Relaxed point defects in W3MoSe8 (P-6m2)

Each is one defect in a periodic cell, named by the atoms that it adds and removes. Nearby atoms may have rearranged, and its site needn't be the most stable one. Unless it was free, the lattice is the bulk crystal's, which may come from another functional.

Ge in place of one Se atom (GeMo9Se71W27, charge -1, atomic moments summing to 0.7 μB), relaxed in HSE06:
108
Lattice="9.9036 0 0 4.9518 8.5767 0 0 0 26.271" pbc="T T T"
W 4.948 2.856 0.006
W 8.249 2.856 0.006
W 11.55 2.856 0.006
W 6.599 5.715 0.006
W 9.9 5.715 0.006
W 13.201 5.715 0.006
W 8.249 8.574 0.006
W 11.55 8.574 0.006
W 14.852 8.574 0.006
Se 3.302 1.908 1.647
Se 6.603 1.908 1.647
Se 9.905 1.908 1.648
Se 4.953 4.767 1.648
Se 8.254 4.767 1.648
Se 11.555 4.767 1.648
Se 6.603 7.626 1.648
Se 9.905 7.626 1.648
Se 13.206 7.626 1.648
Se 3.303 0.001 4.979
Se 6.606 0.001 4.98
Se 1.654 2.86 4.978
Se 4.954 2.858 4.979
Se 8.254 2.86 4.977
Se 3.303 5.718 4.979
Se 6.606 5.718 4.98
Se 9.906 5.718 4.979
Se 4.954 8.575 4.977
W 3.307 1.911 6.619
W 6.61 1.912 6.619
W 9.91 1.91 6.614
W 4.958 4.769 6.618
W 8.262 4.768 6.619
W 11.561 4.768 6.619
W 6.609 7.63 6.619
W 9.911 7.629 6.618
W 13.213 7.629 6.619
Se 3.304 0.001 8.261
Se 6.606 0.001 8.262
Se 9.906 0.007 8.264
Se 4.954 2.86 8.261
Se 8.262 2.856 8.264
Se 11.55 2.855 8.264
Se 3.304 5.718 8.261
Se 6.605 5.718 8.26
Se 9.907 5.718 8.261
Se 3.309 1.908 11.455
Se 6.623 1.911 11.457
Ge 9.917 1.909 11.493
Se 4.967 4.77 11.477
Se 8.269 4.771 11.461
Se 11.564 4.766 11.456
Se 6.619 7.627 11.461
Se 9.917 7.628 11.459
Se 13.222 7.631 11.459
Mo 4.959 2.847 13.099
Mo 1.687 2.875 13.104
Mo 8.231 2.882 13.107
Mo 6.621 5.721 13.104
Mo 9.915 5.723 13.091
Mo 13.203 5.72 13.1
Mo 4.965 8.535 13.107
Mo 8.268 8.575 13.091
Mo 11.561 8.575 13.088
Se 3.324 1.897 14.738
Se 6.604 1.898 14.735
Se 9.915 1.907 14.693
Se 4.965 4.768 14.723
Se 8.275 4.787 14.739
Se 11.56 4.783 14.739
Se 6.636 7.624 14.738
Se 9.921 7.63 14.725
Se 13.201 7.623 14.735
Se 0.005 0.001 18.029
Se 3.307 0.001 18.03
Se 6.608 0.001 18.03
Se 1.656 2.86 18.029
Se 4.957 2.86 18.029
Se 8.259 2.86 18.029
Se 3.307 5.719 18.029
Se 6.608 5.719 18.029
Se 9.909 5.719 18.03
W 3.311 1.911 19.673
W 6.612 1.911 19.674
W 9.914 1.911 19.673
W 4.962 4.77 19.674
W 8.263 4.77 19.673
W 11.564 4.77 19.673
W 6.613 7.629 19.673
W 9.914 7.629 19.674
W 13.215 7.629 19.673
Se 0.005 0.001 21.313
Se 3.306 0.001 21.313
Se 6.608 0.001 21.313
Se 1.656 2.859 21.313
Se 4.957 2.859 21.313
Se 8.258 2.86 21.313
Se 3.306 5.719 21.313
Se 6.608 5.719 21.313
Se 9.909 5.718 21.313
Se 3.302 1.908 24.635
Se 6.603 1.908 24.635
Se 9.905 1.908 24.635
Se 4.953 4.767 24.635
Se 8.254 4.767 24.635
Se 11.555 4.767 24.635
Se 6.603 7.626 24.635
Se 9.905 7.626 24.635
Se 13.206 7.626 24.635
